Relaxed structures from a DFT study of a Si dangling bond (backed by three C) near the interface of SiO2 on the polar faces of 4H-SiC

They can include metastable forms and reference structures, such as a clean host or a free molecule. Learned potentials proposed many of the starting structures, and made any amorphous part.

A reaction's end (C91H11NO63Si120), relaxed in r2SCAN:
286
Lattice="11.0972 0 0 -0.4268 11.089 0 -0.8096 0.6209 25.9901" pbc="T T T"
C 4.058 4.637 0.501
C 4.929 1.635 0.64
C 3.166 7.626 0.623
C 7.955 1.043 0.731
C 0.967 5.302 0.722
C 6.154 6.865 0.696
C 8.272 9.029 0.698
C 10.846 0.113 0.757
C 1.881 2.383 0.752
C 10.008 3.053 0.778
C 7.028 3.891 0.773
C 9.179 6.068 0.808
C 0.178 8.29 0.797
C 5.299 9.817 0.777
C 2.313 10.561 0.751
Si 3.621 2.899 1.228
Si 2.749 5.854 1.166
Si 6.591 2.177 1.344
Si 5.734 5.132 1.292
Si 7.849 7.323 1.348
Si 4.872 8.086 1.329
Si 1.89 8.82 1.338
Si 7.028 10.323 1.266
Si 1.454 0.663 1.373
Si 0.6 3.58 1.378
Si 8.732 4.319 1.385
Si -0.23 6.586 1.43
Si 9.979 9.501 1.373
Si 4.029 11.044 1.356
Si 9.628 1.366 1.489
C 2.744 5.845 3.121
C 6.588 2.153 3.231
C 3.613 2.9 3.157
C 5.722 5.113 3.191
C 7.87 7.32 3.23
C 4.872 8.073 3.212
C 1.898 8.807 3.226
C 7.028 10.313 3.186
C 4.028 11.038 3.235
C 1.462 0.67 3.254
C 9.595 1.39 3.324
C 0.612 3.611 3.256
C 8.729 4.358 3.257
C -0.228 6.573 3.283
C 9.994 9.523 3.254
Si 5.303 3.388 3.839
Si 2.333 4.127 3.817
Si 4.442 6.342 3.821
Si 1.49 7.074 3.848
Si 6.585 8.572 3.833
Si 6.164 0.431 3.857
Si 3.178 1.18 3.852
Si 0.203 1.898 3.916
Si 8.292 2.634 3.887
Si 10.439 4.846 3.888
Si 7.432 5.596 3.852
Si 9.576 7.806 3.886
Si 3.6 9.308 3.86
Si 0.612 10.028 3.877
Si 8.72 10.753 3.895
C 6.162 0.42 5.75
C 5.304 3.382 5.74
C 2.334 4.128 5.73
C 7.435 5.597 5.743
C 4.445 6.344 5.726
C 1.484 7.076 5.744
C 6.582 8.567 5.733
C 3.175 1.175 5.755
C 0.193 1.901 5.791
C 8.289 2.635 5.767
C 10.435 4.852 5.767
C 9.577 7.81 5.768
C 3.599 9.306 5.755
C 0.613 10.033 5.772
C 8.717 10.758 5.776
Si 1.473 0.673 6.403
Si 9.571 1.4 6.388
Si 6.578 2.141 6.377
Si 3.602 2.895 6.384
Si 0.631 3.632 6.383
Si 8.72 4.364 6.374
Si 5.722 5.112 6.361
Si 2.752 5.846 6.381
Si -0.224 6.581 6.374
Si 7.857 7.329 6.363
Si 4.876 8.069 6.369
Si 1.899 8.801 6.388
Si 10.002 9.535 6.399
Si 7.007 10.28 6.394
Si 4.029 11.028 6.386
C 5.719 5.114 8.245
C 7.853 7.336 8.239
C 1.468 0.678 8.293
C 9.568 1.399 8.26
C 6.573 2.133 8.26
C 3.6 2.889 8.283
C 0.633 3.635 8.263
C 8.724 4.363 8.251
C 2.747 5.846 8.28
C -0.222 6.586 8.251
C 4.877 8.068 8.264
C 1.897 8.802 8.28
C 10.002 9.54 8.284
C 7.005 10.283 8.285
C 4.025 11.024 8.281
Si 6.99 3.864 8.847
Si 9.152 6.118 8.836
Si 7.865 0.922 8.917
Si 4.871 1.656 8.933
Si 1.894 2.41 8.934
Si 10.029 3.114 8.864
Si 4.022 4.612 8.915
Si 1.04 5.351 8.922
Si 6.155 6.835 8.89
Si 3.179 7.57 8.917
Si 0.187 8.305 8.907
Si 8.287 9.049 8.907
Si 5.299 9.788 8.92
Si 2.321 10.53 8.915
Si -0.675 11.272 8.913
C 10.041 3.102 10.727
C 6.986 3.856 10.701
C 9.151 6.128 10.684
C 7.867 0.926 10.825
C 1.886 2.422 10.845
C 4.024 4.612 10.817
C 1.036 5.35 10.837
C 6.154 6.833 10.787
C 3.182 7.573 10.823
C 0.182 8.3 10.798
C 8.284 9.047 10.803
C 5.298 9.788 10.826
C 2.314 10.535 10.803
C -0.681 11.281 10.805
C 4.865 1.654 10.854
Si 8.736 4.367 11.147
Si 1.457 0.685 11.418
Si 6.59 2.166 11.442
Si 5.755 5.093 11.386
Si -0.275 6.566 11.424
Si 7.868 7.3 11.4
Si 1.886 8.81 11.415
Si 10.002 9.549 11.403
Si 7.01 10.284 11.443
Si 9.574 1.434 11.464
Si 3.588 2.903 11.493
Si 0.58 3.638 11.504
Si 2.754 5.846 11.458
Si 4.891 8.063 11.466
Si 4.011 11.004 11.476
C 8.784 4.366 12.87
C 1.46 0.685 13.278
C 5.789 5.076 13.257
C -0.299 6.548 13.321
C 7.881 7.268 13.302
C 1.875 8.814 13.288
C 10.001 9.569 13.277
C 7.01 10.283 13.334
C 9.566 1.462 13.445
C 6.595 2.171 13.358
C 3.576 2.915 13.445
C 2.777 5.862 13.369
C 4.91 8.057 13.413
C 4.009 10.984 13.402
C 0.548 3.648 13.486
Si 7.598 5.413 13.8
Si 9.581 7.824 13.845
Si 8.311 2.886 13.87
Si 5.333 3.407 13.95
Si 4.551 6.298 13.928
Si 1.417 7.092 13.867
Si 0.607 10.052 13.892
Si 8.716 10.79 13.935
Si 6.159 0.433 13.957
Si 3.152 1.151 13.96
Si 0.209 1.886 14.015
Si 6.652 8.53 13.972
Si 3.552 9.222 14.032
Si 2.266 4.185 14.051
Si 10.176 4.829 14.074
C 8.459 4.307 15.166
H 1.33 7.227 15.319
O 9.522 7.951 15.49
O 0.674 10.209 15.543
O 6.064 0.44 15.579
O 2.955 1.037 15.597
O 5.465 3.599 15.591
O 4.819 6.157 15.563
O 6.978 8.578 15.612
O 8.727 10.534 15.574
O 0.416 1.651 15.685
O 2.172 4.426 15.695
O 3.331 8.944 15.656
N -0.352 5.376 15.969
H 0.405 6.049 16.072
Si 8.474 9.026 16.138
Si 1.538 0.542 16.23
H 8.301 4.284 16.242
H 9.923 5.831 16.358
H -0.165 4.559 16.544
Si 5.248 4.907 16.516
Si 6.236 0.742 17.139
H 10.367 1.615 17.073
Si 2.513 5.111 17.128
O 2.466 6.73 17.096
Si 3.097 8.24 17.111
O 7.459 1.783 17.318
O 3.989 4.604 17.498
O 6.364 5.255 17.634
O 8.773 8.964 17.703
O 4.901 1.442 17.753
O 4.558 8.17 17.786
O 1.248 11.494 17.832
O 6.102 10.397 17.859
O 10.018 1.483 17.967
O 2.097 9.082 18.07
O 1.562 4.553 18.319
Si 8.62 2.14 18.384
O 8.791 3.766 18.494
Si 5.603 9.056 18.629
O 8.994 6.473 18.664
Si 8.415 7.979 18.929
Si 1.501 10.314 18.942
O 6.803 8.046 19.029
Si 4.605 2.204 19.157
Si 5.937 5.021 19.229
O 3.046 2.6 19.309
O 5.558 3.463 19.414
Si 8.749 5.067 19.467
Si 1.927 3.694 19.668
H 4.895 5.925 19.703
O 0.086 10.012 19.654
O 8.154 1.476 19.785
O 4.887 9.539 19.981
O 7.28 5.223 20.118
O 0.566 2.988 20.193
O 2.538 10.656 20.162
O 5.012 1.145 20.299
O 9.075 8.565 20.267
O 9.85 4.864 20.623
Si 4.09 10.749 20.672
Si -0.995 9.688 20.812
O 2.456 4.666 20.88
Si 8.676 1.169 21.279
Si -0.483 3.593 21.289
O 9.247 10.977 21.287
O 9.553 2.469 21.718
O 1.053 6.704 21.75
O -0.228 9.031 22.079
O 7.363 0.939 22.219
Si 1.665 5.259 22.176
O 4.543 10.652 22.225
O 0.434 4.215 22.492
Si 0.195 7.639 22.759
Si 5.631 11.527 23.071
O 9.965 6.795 23.196
O 2.54 5.527 23.509
O 5.213 1.574 23.817
O 1.141 7.915 24.048
O 8.831 4.462 24.092
O 4.104 3.704 24.219
O 9.756 2.033 24.312
O 5.085 5.992 24.311
O 3.933 8.182 24.266
O 6.673 8.254 24.274
O 2.381 10.116 24.328
O 8.709 10.375 24.328
O 6.165 10.665 24.315
O -0.004 11.245 24.326
O 2.62 1.585 24.36
Si 9.586 5.88 24.468
Si 3.682 5.181 24.61
Si 4.073 2.207 24.745
Si 5.319 7.517 24.82
Si 2.439 8.562 24.766
Si 7.316 9.674 24.837
Si 1.496 11.322 24.899
Si 9.629 11.629 24.884
Si 8.792 3.125 25.042
O 7.436 2.148 25.321
O -0.097 5.668 25.281
O 8.543 6.767 25.348
H 0.989 3.015 25.647
H 6.25 4.5 25.669
H -0.652 8.865 25.691
H 4.456 10.448 25.675

A reaction's end (C91H11NO63Si120), relaxed in r2SCAN:
286
Lattice="11.0972 0 0 -0.4268 11.089 0 -0.8096 0.6209 25.9901" pbc="T T T"
C 4.06 4.636 0.5
C 4.932 1.635 0.639
C 3.166 7.632 0.616
C 7.958 1.046 0.729
C 0.969 5.307 0.719
C 6.154 6.868 0.691
C 8.272 9.033 0.693
C 10.848 0.118 0.757
C 1.883 2.389 0.753
C 10.009 3.058 0.778
C 7.032 3.897 0.771
C 9.181 6.074 0.809
C 0.18 8.296 0.795
C 5.3 9.822 0.778
C 2.314 10.568 0.752
Si 3.625 2.902 1.226
Si 2.753 5.859 1.16
Si 6.594 2.181 1.34
Si 5.736 5.136 1.287
Si 7.85 7.328 1.343
Si 4.874 8.091 1.323
Si 1.893 8.825 1.334
Si 7.03 10.327 1.262
Si 1.456 0.669 1.372
Si 0.603 3.586 1.375
Si 8.736 4.325 1.384
Si -0.227 6.593 1.427
Si 9.98 9.506 1.369
Si 4.031 11.048 1.355
Si 9.631 1.371 1.487
C 2.752 5.853 3.118
C 6.595 2.161 3.229
C 3.622 2.907 3.156
C 5.73 5.121 3.189
C 7.876 7.329 3.228
C 4.878 8.081 3.21
C 1.906 8.815 3.224
C 7.035 10.321 3.185
C 4.035 11.045 3.236
C 1.469 0.679 3.254
C 9.603 1.398 3.324
C 0.62 3.619 3.255
C 8.737 4.367 3.257
C -0.22 6.582 3.282
C 10.001 9.53 3.252
Si 5.311 3.397 3.836
Si 2.342 4.136 3.814
Si 7.439 5.605 3.849
Si 4.45 6.351 3.817
Si 1.499 7.082 3.844
Si 6.593 8.581 3.829
Si 6.173 0.439 3.854
Si 3.186 1.189 3.85
Si 0.212 1.907 3.913
Si 8.3 2.643 3.884
Si 10.447 4.855 3.885
Si 9.583 7.814 3.882
Si 3.608 9.316 3.858
Si 0.621 10.036 3.873
Si 8.728 10.761 3.891
C 6.175 0.431 5.748
C 5.318 3.395 5.739
C 2.348 4.14 5.729
C 7.446 5.609 5.743
C 4.458 6.356 5.724
C 1.498 7.087 5.743
C 6.595 8.578 5.732
C 3.189 1.188 5.755
C 0.206 1.912 5.79
C 8.302 2.646 5.766
C 10.448 4.864 5.766
C 9.59 7.821 5.766
C 3.612 9.317 5.755
C 0.627 10.043 5.77
C 8.729 10.769 5.774
Si 1.487 0.684 6.398
Si 9.584 1.411 6.382
Si 6.591 2.153 6.374
Si 3.618 2.909 6.383
Si 0.645 3.645 6.378
Si 8.733 4.377 6.371
Si 5.734 5.125 6.359
Si 2.767 5.858 6.38
Si -0.211 6.593 6.37
Si 7.871 7.341 6.361
Si 4.889 8.081 6.367
Si 1.913 8.812 6.386
Si 10.016 9.546 6.395
Si 7.02 10.292 6.39
Si 4.043 11.041 6.385
C 5.733 5.13 8.245
C -0.203 6.601 8.249
C 7.872 7.35 8.239
C 1.487 0.691 8.289
C 9.586 1.411 8.255
C 6.59 2.147 8.258
C 3.622 2.908 8.285
C 0.652 3.65 8.26
C 8.74 4.379 8.252
C 2.766 5.861 8.281
C 4.894 8.082 8.265
C 1.915 8.816 8.279
C 10.02 9.554 8.281
C 7.022 10.298 8.283
C 4.043 11.041 8.284
Si 7.002 3.879 8.84
Si 9.175 6.135 8.835
Si 7.884 0.936 8.912
Si 4.891 1.674 8.937
Si 1.919 2.424 8.923
Si 10.047 3.127 8.853
Si 4.04 4.632 8.925
Si 1.061 5.368 8.917
Si 6.174 6.85 8.889
Si 3.197 7.585 8.919
Si 0.207 8.32 8.904
Si 8.305 9.065 8.902
Si 5.317 9.802 8.921
Si 2.34 10.544 8.912
Si -0.656 11.287 8.906
C 10.062 3.118 10.716
C 6.997 3.873 10.693
C 9.182 6.145 10.69
C 7.891 0.942 10.821
C 1.919 2.438 10.83
C 4.044 4.64 10.841
C 1.063 5.369 10.834
C 6.18 6.85 10.786
C 3.203 7.59 10.828
C 0.206 8.319 10.799
C 8.306 9.067 10.797
C 5.319 9.803 10.827
C 2.338 10.55 10.8
C -0.657 11.298 10.799
C 4.891 1.677 10.865
Si 8.745 4.379 11.113
Si 1.484 0.705 11.403
Si 6.621 2.183 11.446
Si 5.784 5.118 11.4
Si -0.237 6.589 11.424
Si 7.894 7.322 11.394
Si 1.911 8.827 11.421
Si 10.021 9.567 11.397
Si 7.03 10.3 11.441
Si 9.597 1.447 11.456
Si 3.612 2.928 11.508
Si 0.614 3.645 11.464
Si 2.768 5.876 11.482
Si 4.915 8.075 11.471
Si 4.034 11.024 11.476
C 8.758 4.368 12.838
C 1.491 0.719 13.259
C 5.83 5.103 13.28
C 7.913 7.294 13.291
C 1.897 8.838 13.294
C 10.025 9.588 13.267
C 7.031 10.299 13.329
C 9.597 1.475 13.439
C 6.642 2.191 13.369
C 0.576 3.652 13.417
C 2.778 5.904 13.413
C -0.251 6.571 13.356
C 4.934 8.062 13.412
C 4.034 11.011 13.389
C 3.598 2.952 13.478
Si 7.649 5.461 13.814
Si 8.369 2.902 13.89
Si 10.21 4.816 13.874
Si 9.598 7.848 13.858
Si 0.628 10.098 13.853
Si 8.734 10.802 13.941
Si 6.18 0.449 13.962
Si 3.181 1.173 13.966
Si 0.237 1.903 14.002
Si 5.38 3.423 13.956
Si 4.566 6.306 13.961
Si 1.447 7.151 13.955
Si 6.667 8.548 13.966
Si 3.591 9.25 14.036
Si 2.249 4.223 14.07
C 8.732 4.427 15.165
O 9.523 7.983 15.492
O 0.655 10.258 15.507
O 6.05 0.445 15.573
O 2.967 1.044 15.595
O 5.63 3.592 15.575
O 4.756 6.08 15.592
O 6.974 8.582 15.601
O 3.425 8.983 15.638
O 8.726 10.542 15.575
O 0.447 1.693 15.663
O 1.951 4.514 15.682
N 1.288 7.535 15.697
H 0.738 8.392 15.777
Si 8.459 9.037 16.149
Si 1.543 0.572 16.231
H 0.743 6.85 16.21
H 8.706 4.459 16.251
Si 5.184 4.812 16.538
Si 2.92 8.101 16.988
Si 6.195 0.719 17.146
H 10.394 1.783 17.101
Si 2.454 4.945 17.181
O 7.432 1.746 17.313
O 3.897 4.242 17.34
O 2.671 6.509 17.417
O 4.866 1.439 17.749
O 6.21 5.226 17.705
O 4.393 8.22 17.745
O 8.742 8.953 17.71
O 1.234 11.472 17.821
O 6.036 10.372 17.852
O 10.005 1.534 17.951
O 1.926 8.998 17.956
O 1.501 4.347 18.34
Si 8.581 2.13 18.38
O 8.671 3.755 18.511
Si 5.491 9.01 18.572
O 8.889 6.453 18.702
O 6.712 7.996 18.93
Si 8.322 7.966 18.922
Si 1.448 10.232 18.888
H 0.758 7.134 19.037
H 0.089 6.827 19.112
Si 4.548 2.139 19.18
Si 5.835 4.978 19.302
O 2.982 2.468 19.403
O 5.46 3.419 19.486
Si 8.655 5.046 19.491
O 0.023 9.993 19.615
Si 1.854 3.564 19.724
O 8.14 1.422 19.767
H 4.766 5.861 19.76
O 4.892 9.457 19.999
O 2.517 10.529 20.096
O 7.19 5.194 20.166
O 4.989 1.047 20.276
O 0.485 2.894 20.273
O 8.966 8.584 20.261
O 9.781 4.827 20.626
Si 4.055 10.654 20.65
Si 10.05 9.667 20.783
O 2.385 4.572 20.91
Si 8.628 1.131 21.273
Si -0.57 3.562 21.323
O 9.236 10.969 21.301
O 9.441 2.459 21.753
O 1.051 6.664 21.772
O -0.251 8.994 22.027
O 7.304 0.871 22.187
Si 1.614 5.203 22.197
O 4.476 10.593 22.222
O 0.349 4.201 22.522
Si 0.189 7.629 22.743
Si 5.576 11.471 23.046
O 9.956 6.798 23.197
O 2.503 5.46 23.528
O 5.18 1.53 23.803
O 1.137 7.936 24.029
O 8.818 4.47 24.099
O 4.153 3.7 24.23
O 9.765 2.044 24.321
O 5.065 6 24.299
O 3.931 8.194 24.261
O 6.677 8.243 24.274
O 2.385 10.133 24.332
O 8.694 10.391 24.326
O 6.136 10.64 24.305
O -0.009 11.239 24.328
O 2.6 1.608 24.369
Si 9.584 5.883 24.468
Si 3.679 5.167 24.606
Si 4.072 2.2 24.741
Si 5.313 7.52 24.811
Si 2.435 8.574 24.754
Si 7.307 9.674 24.829
Si 1.491 11.333 24.899
Si 9.626 11.634 24.882
Si 8.789 3.13 25.041
O 7.435 2.149 25.318
O -0.097 5.672 25.279
O 8.549 6.775 25.352
H 0.992 3.022 25.648
H 6.253 4.506 25.666
H -0.648 8.87 25.689
H 4.458 10.455 25.676

A reaction's end (C91H11NO63Si120), relaxed in r2SCAN:
286
Lattice="11.0972 0 0 -0.4268 11.089 0 -0.8096 0.6209 25.9901" pbc="T T T"
C 4.068 4.633 0.514
C 4.934 1.634 0.637
C 3.173 7.625 0.618
C 7.963 1.042 0.724
C 1.889 2.383 0.749
C 0.974 5.303 0.717
C 6.16 6.864 0.693
C 8.279 9.027 0.693
C 2.319 10.561 0.747
C 10.853 0.111 0.754
C 10.015 3.053 0.776
C 7.035 3.891 0.769
C 9.186 6.068 0.803
C 0.185 8.29 0.791
C 5.305 9.816 0.773
Si 3.629 2.897 1.229
Si 2.757 5.853 1.163
Si 6.598 2.175 1.337
Si 5.743 5.131 1.292
Si 7.856 7.322 1.343
Si 4.879 8.086 1.323
Si 1.898 8.819 1.331
Si 7.035 10.322 1.258
Si 1.461 0.662 1.368
Si 0.608 3.58 1.372
Si 8.74 4.319 1.379
Si -0.223 6.586 1.424
Si 9.985 9.499 1.367
Si 4.035 11.043 1.351
Si 9.635 1.365 1.483
C 2.752 5.844 3.117
C 1.47 0.669 3.249
C 6.596 2.151 3.224
C 3.621 2.897 3.155
C 5.732 5.112 3.19
C 7.877 7.32 3.225
C 4.879 8.072 3.207
C 1.906 8.806 3.22
C 10.001 9.521 3.248
C 7.035 10.312 3.18
C 4.036 11.036 3.23
C 9.603 1.388 3.318
C 0.62 3.61 3.251
C 8.737 4.357 3.252
C -0.22 6.573 3.278
Si 6.172 0.429 3.85
Si 3.186 1.178 3.847
Si 5.311 3.387 3.833
Si 2.342 4.126 3.811
Si 7.44 5.595 3.847
Si 4.45 6.342 3.815
Si 1.498 7.073 3.841
Si 6.593 8.572 3.826
Si 0.211 1.896 3.909
Si 8.3 2.633 3.879
Si 10.446 4.845 3.881
Si 9.583 7.805 3.878
Si 3.607 9.307 3.854
Si 0.62 10.027 3.869
Si 8.727 10.751 3.887
C 6.17 0.418 5.744
C 3.184 1.173 5.75
C 5.314 3.381 5.734
C 2.343 4.126 5.724
C 7.443 5.597 5.738
C 4.454 6.344 5.719
C 1.493 7.074 5.737
C 6.591 8.566 5.727
C 3.608 9.304 5.749
C 0.2 1.898 5.784
C 8.297 2.633 5.76
C 10.443 4.851 5.76
C 9.585 7.808 5.761
C 0.621 10.03 5.764
C 8.724 10.756 5.769
Si 1.481 0.669 6.393
Si 9.578 1.396 6.378
Si 6.586 2.139 6.369
Si 3.613 2.893 6.377
Si 0.639 3.629 6.371
Si 8.728 4.362 6.365
Si 5.73 5.112 6.353
Si 2.763 5.845 6.372
Si -0.217 6.58 6.363
Si 7.865 7.329 6.356
Si 4.885 8.068 6.362
Si 1.907 8.799 6.38
Si 10.01 9.533 6.39
Si 7.015 10.279 6.387
Si 4.037 11.027 6.381
C 0.642 3.63 8.249
C 8.729 4.361 8.243
C 5.726 5.114 8.236
C -0.214 6.585 8.239
C 7.862 7.335 8.233
C 1.477 0.672 8.282
C 9.575 1.394 8.251
C 6.581 2.13 8.253
C 3.613 2.888 8.275
C 2.758 5.844 8.27
C 4.887 8.067 8.258
C 1.906 8.8 8.271
C 10.01 9.538 8.276
C 7.014 10.283 8.28
C 4.035 11.024 8.277
Si 10.037 3.109 8.844
Si 6.99 3.861 8.834
Si 9.162 6.117 8.824
Si 7.872 0.921 8.913
Si 4.882 1.655 8.932
Si 1.908 2.403 8.915
Si 4.033 4.611 8.909
Si 1.051 5.349 8.902
Si 6.163 6.833 8.885
Si 3.188 7.569 8.908
Si 0.197 8.304 8.895
Si 8.295 9.049 8.9
Si 5.308 9.787 8.916
Si 2.331 10.527 8.907
Si -0.666 11.269 8.902
C 10.045 3.098 10.705
C 6.98 3.852 10.687
C 9.161 6.122 10.675
C 7.872 0.927 10.827
C 1.904 2.411 10.819
C 4.036 4.611 10.814
C 1.048 5.345 10.81
C 6.164 6.832 10.783
C 3.191 7.572 10.813
C 0.192 8.299 10.788
C 8.293 9.049 10.797
C 5.308 9.788 10.821
C 2.327 10.53 10.795
C -0.671 11.277 10.796
C 4.878 1.655 10.859
Si 8.727 4.356 11.1
Si 1.47 0.679 11.405
Si 0.6 3.622 11.446
Si 5.765 5.095 11.394
Si 2.763 5.844 11.443
Si -0.256 6.563 11.394
Si 7.878 7.302 11.389
Si 1.898 8.807 11.411
Si 10.012 9.546 11.396
Si 7.017 10.283 11.444
Si 9.582 1.429 11.451
Si 6.598 2.169 11.457
Si 3.597 2.903 11.492
Si 4.899 8.065 11.461
Si 4.021 11.004 11.475
C 8.726 4.34 12.826
C 1.472 0.68 13.262
C 5.805 5.085 13.278
C 2.781 5.856 13.34
C -0.281 6.535 13.306
C 7.898 7.272 13.289
C 1.882 8.808 13.284
C 10.015 9.561 13.269
C 7.017 10.283 13.335
C 9.576 1.453 13.433
C 6.605 2.185 13.402
C 3.573 2.922 13.44
C 0.557 3.623 13.392
C 4.916 8.061 13.402
C 4.018 10.99 13.397
Si 10.191 4.785 13.833
Si 7.621 5.438 13.803
Si 9.594 7.818 13.841
Si 8.342 2.878 13.884
Si 4.54 6.307 13.926
Si 1.441 7.08 13.87
Si 0.62 10.05 13.889
Si 8.726 10.778 13.936
Si 6.163 0.432 13.976
Si 3.159 1.156 13.955
Si 0.221 1.876 13.987
Si 5.319 3.424 13.984
Si 2.242 4.191 14.039
Si 6.657 8.528 13.968
Si 3.56 9.23 14.03
C 8.703 4.402 15.147
H 1.347 7.197 15.316
O 4.743 6.196 15.55
O 9.55 7.937 15.484
O 0.673 10.223 15.538
O 6.059 0.417 15.596
O 2.956 1.041 15.588
O 5.399 3.648 15.617
O 1.996 4.443 15.634
O 6.997 8.56 15.602
O 3.338 8.985 15.648
O 8.742 10.514 15.572
O 0.42 1.666 15.651
Si 8.49 9.004 16.136
Si 1.535 0.562 16.223
H 8.646 4.434 16.233
H -0.074 6.364 16.223
Si 5.009 4.933 16.551
H -0.402 4.896 16.887
N 0.194 5.717 16.96
H 10.371 1.713 17.061
Si 2.118 5.202 17.123
O 2.46 6.819 17.127
Si 3.113 8.282 17.112
Si 6.218 0.749 17.156
O 7.436 1.8 17.314
O 3.693 4.644 17.41
O 6.151 5.284 17.654
O 8.775 8.933 17.702
O 1.648 0.451 17.826
O 4.872 1.439 17.756
H -0.08 6.172 17.826
O 4.589 8.215 17.756
O 10.009 1.55 17.945
O 6.114 10.428 17.905
O 2.148 9.171 18.073
Si 8.597 2.164 18.378
O 8.72 3.793 18.492
O 1.54 4.525 18.519
O 8.958 6.476 18.733
Si 5.595 9.079 18.65
Si 1.506 10.371 18.944
Si 8.397 7.992 18.957
O 6.793 8.075 19.071
Si 4.571 2.179 19.174
Si 5.821 5.041 19.252
O 3.01 2.503 19.4
O 5.462 3.478 19.418
Si 8.67 5.061 19.506
O 0.088 10.035 19.641
O 8.166 1.48 19.78
Si 1.928 3.626 19.788
H 4.788 5.927 19.78
O 4.842 9.522 19.995
O 7.189 5.229 20.117
O 2.522 10.71 20.183
O 5.061 1.123 20.289
O 0.552 2.932 20.321
O 9.078 8.597 20.273
O 9.785 4.832 20.645
Si 4.078 10.754 20.683
Si -0.98 9.711 20.81
O 2.475 4.56 21.028
Si 8.663 1.167 21.281
Si -0.528 3.587 21.346
O 9.265 10.998 21.297
O 9.486 2.478 21.769
O 1.064 6.678 21.765
O -0.202 9.032 22.059
O 7.347 0.905 22.206
Si 1.64 5.231 22.245
O 4.516 10.652 22.24
O 0.359 4.244 22.556
Si 0.205 7.641 22.75
Si 5.62 11.517 23.072
O 9.965 6.813 23.194
O 2.491 5.527 23.588
O 5.22 1.577 23.821
O 1.142 7.929 24.044
O 8.829 4.47 24.094
O 4.105 3.707 24.218
O 9.777 2.041 24.322
O 5.077 5.992 24.311
O 3.94 8.188 24.261
O 6.678 8.251 24.269
O 2.393 10.121 24.328
O 8.708 10.383 24.323
O 6.159 10.659 24.318
O 0.001 11.238 24.323
O 2.621 1.588 24.357
Si 9.591 5.887 24.461
Si 3.68 5.178 24.63
Si 4.075 2.209 24.741
Si 5.323 7.517 24.814
Si 2.446 8.565 24.759
Si 7.319 9.673 24.831
Si 1.501 11.322 24.894
Si 9.636 11.63 24.881
Si 8.801 3.13 25.039
O 7.448 2.147 25.315
O -0.094 5.671 25.277
O 8.55 6.774 25.344
H 0.999 3.016 25.644
H 6.256 4.503 25.664
H -0.645 8.863 25.686
H 4.461 10.446 25.671
